Relaxed surfaces of HfTi2O6 (P-31m)

Miller indices refer to the conventional cell with roughly a = 5.1 Å, c = 4.3 Å. A slab's termination, or an adsorbate's site, needn't be the most stable one. Unless it was free, the lattice is the bulk crystal's, which may come from another functional.

A (10-11) slab (4 Hf, 24 O and 8 Ti atoms), relaxed in r2SCAN:
36
Lattice="5.0106 0 0 2.5053 6.2757 0 0 0 26.845" pbc="T T F"
O 6.542 5.952 7.527
O 3.459 2.329 7.856
Ti 2.716 0.762 8.296
O 4.211 5.043 8.357
O 0.91 1.311 8.698
Hf 4.94 3.169 8.906
Ti 2.605 5.742 8.932
O 1.75 4.079 9.541
O 3.423 0.449 9.941
O 4.132 3.088 10.675
O 3.329 5.664 10.954
Ti 2.479 4.038 11.34
O 1.616 2.208 11.601
Hf 2.462 0.34 11.806
O 5.857 4.678 12.089
Ti 5.019 2.95 12.441
O 4.23 1.154 12.69
O 3.35 3.709 13.092
O 1.661 0.116 13.753
O 5.792 2.671 14.155
Ti 5.003 0.876 14.404
O 6.669 5.422 14.756
Hf 2.548 3.485 15.039
O 3.394 1.617 15.244
Ti 5.037 6.062 15.505
O 4.187 4.436 15.891
O 0.879 0.737 16.17
O 1.587 3.376 16.904
O 5.766 6.022 17.304
Hf 5.082 0.656 17.939
Ti 4.911 4.359 17.913
O 4.101 2.514 18.147
Ti 2.295 3.063 18.549
O 3.305 5.058 18.488
O 1.552 1.496 18.989
O 5.984 4.149 19.318

A (10-12) slab (6 Hf, 36 O and 12 Ti atoms), relaxed in r2SCAN:
54
Lattice="5.0106 0 0 0 9.7916 0 0 0 26.9156" pbc="T T F"
O 2.081 0.979 7.3
O 2.745 4.412 7.615
Ti 2.316 2.643 8.084
O 4.034 8.865 8.108
O 1.596 7.826 8.565
Hf 2.55 6.017 8.736
Ti 2.499 9.643 8.673
O 0.739 2.887 8.781
O 3.264 1.655 9.373
O 4.325 6.412 9.437
Ti 4.956 8.381 9.615
O 0.837 0.235 9.865
O 1.662 5.167 10.251
Hf 4.992 2.077 10.445
O 3.36 8.783 10.588
O 4.129 3.997 10.858
Ti 0.026 5.759 11.235
O 0.814 7.492 11.31
O 1.713 2.683 11.554
Ti 2.548 4.41 11.876
O 3.374 6.202 12.059
O 4.135 1.319 12.221
Hf 2.505 8.122 12.311
O 0.851 4.966 12.74
O 1.631 0.158 12.792
Ti 2.509 1.839 13.093
O 3.291 3.633 13.43
O 4.225 8.61 13.486
Ti 5.007 0.613 13.823
O 0.875 2.293 14.123
O 1.655 7.278 14.176
Hf 0 4.121 14.605
O 3.381 1.133 14.694
O 4.142 6.041 14.857
Ti 4.968 7.833 15.039
O 0.793 9.561 15.361
O 1.691 4.751 15.606
Ti 2.479 6.484 15.681
O 3.387 8.246 16.058
O 4.156 3.461 16.327
Hf 2.524 0.375 16.47
O 0.843 7.076 16.665
O 1.668 2.217 17.051
Ti 2.56 3.862 17.3
O 4.252 0.796 17.542
O 3.191 5.831 17.479
O 1.767 9.356 18.134
Ti 0.006 2.6 18.243
Hf 4.966 6.227 18.179
O 0.909 4.417 18.35
O 3.482 3.379 18.807
Ti 0.189 9.6 18.832
O 4.771 7.831 19.301
O 0.424 1.473 19.616

A (2-1-12) slab (7 Hf, 42 O and 14 Ti atoms), relaxed in r2SCAN:
63
Lattice="6.7573 0 0 0 8.6787 0 0 0 27.7026" pbc="T T F"
O 6.184 0 7.649
O 1.612 1.397 8.416
O 1.612 7.282 8.416
Ti 6.63 1.349 8.81
Ti 6.63 7.33 8.81
Hf 3.006 0 8.972
O 4.473 1.503 9.058
O 4.473 7.176 9.058
O 4.172 4.339 9.196
O 6.491 2.962 9.931
O 6.491 5.717 9.931
O 6.647 0 10.143
Ti 4.531 2.935 10.281
Ti 4.531 5.744 10.281
Hf 1.105 4.339 10.687
O 2.565 2.835 10.798
O 2.565 5.844 10.798
O 2.563 0 10.881
O 4.635 1.479 11.815
O 4.674 4.339 11.756
O 4.635 7.2 11.815
Hf 6.066 0 12.222
Ti 2.8 1.494 12.156
Ti 2.8 7.184 12.156
O 0.763 1.503 12.483
O 0.763 7.176 12.483
O 0.678 4.339 12.562
O 2.821 0 13.472
O 2.772 2.85 13.528
O 2.772 5.828 13.528
Ti 0.847 2.791 13.851
Hf 4.226 4.339 13.851
Ti 0.847 5.888 13.851
O 5.631 0 14.231
O 5.68 2.85 14.175
O 5.68 5.828 14.175
O 1.017 4.339 15.14
O 0.931 1.503 15.22
O 0.931 7.176 15.22
Hf 2.386 0 15.48
Ti 5.652 1.494 15.547
Ti 5.652 7.184 15.547
O 3.817 1.479 15.888
O 3.778 4.339 15.946
O 3.817 7.2 15.888
O 5.89 0 16.821
O 5.888 2.835 16.904
O 5.888 5.844 16.904
Hf 0.589 4.339 17.015
Ti 3.921 2.935 17.421
Ti 3.921 5.744 17.421
O 1.805 0 17.559
O 1.962 2.962 17.771
O 1.962 5.717 17.771
O 4.28 4.339 18.507
O 3.979 1.503 18.645
O 3.979 7.176 18.645
Hf 5.446 0 18.73
Ti 1.822 1.349 18.893
Ti 1.822 7.33 18.893
O 0.083 1.397 19.286
O 0.083 7.282 19.286
O 2.269 0 20.054

A (11-22) slab (7 Hf, 42 O and 14 Ti atoms), relaxed in r2SCAN:
63
Lattice="6.7573 0 0 0 8.6787 0 0 0 25.5963" pbc="T T F"
O 5.072 0 7.332
O 1.072 0 7.486
O 5.048 2.631 7.58
O 5.048 6.048 7.58
Ti 6.495 1.518 7.866
Ti 6.495 7.161 7.866
Hf 3.149 0 7.974
O 0.952 2.826 7.994
O 0.952 5.852 7.994
O 3.269 4.339 9.083
O 3.183 1.469 9.218
O 3.183 7.209 9.218
Ti 4.556 2.922 9.296
Hf 1.169 4.339 9.313
Ti 4.556 5.757 9.296
O 5.954 1.445 9.628
O 5.819 4.339 9.618
O 5.954 7.233 9.628
O 1.426 0 10.845
O 1.371 2.849 10.925
O 1.371 5.83 10.925
Hf 6.117 0 11.14
Ti 2.728 1.484 11.181
Ti 2.728 7.195 11.181
O 4.053 2.848 11.306
O 4.053 5.831 11.306
O 4.014 0 11.355
O 6.316 4.339 12.521
O 6.256 1.492 12.587
O 6.256 7.187 12.587
Ti 0.847 2.92 12.798
Hf 4.226 4.339 12.798
Ti 0.847 5.759 12.798
O 2.196 1.492 13.009
O 2.196 7.187 13.009
O 2.136 4.339 13.075
O 4.438 0 14.242
O 4.4 2.848 14.29
O 4.4 5.831 14.29
Ti 5.724 1.484 14.415
Ti 5.724 7.195 14.415
Hf 2.335 0 14.456
O 0.324 2.849 14.671
O 0.324 5.83 14.671
O 0.269 0 14.751
O 2.498 1.445 15.968
O 2.633 4.339 15.978
O 2.498 7.233 15.968
Ti 3.897 2.922 16.3
Hf 0.526 4.339 16.283
Ti 3.897 5.757 16.3
O 5.269 1.469 16.378
O 5.269 7.209 16.378
O 5.183 4.339 16.513
Hf 5.303 0 17.622
O 0.743 2.826 17.602
O 0.743 5.852 17.602
Ti 1.957 1.518 17.731
Ti 1.957 7.161 17.731
O 3.404 2.631 18.017
O 3.404 6.048 18.017
O 0.622 0 18.111
O 3.38 0 18.264
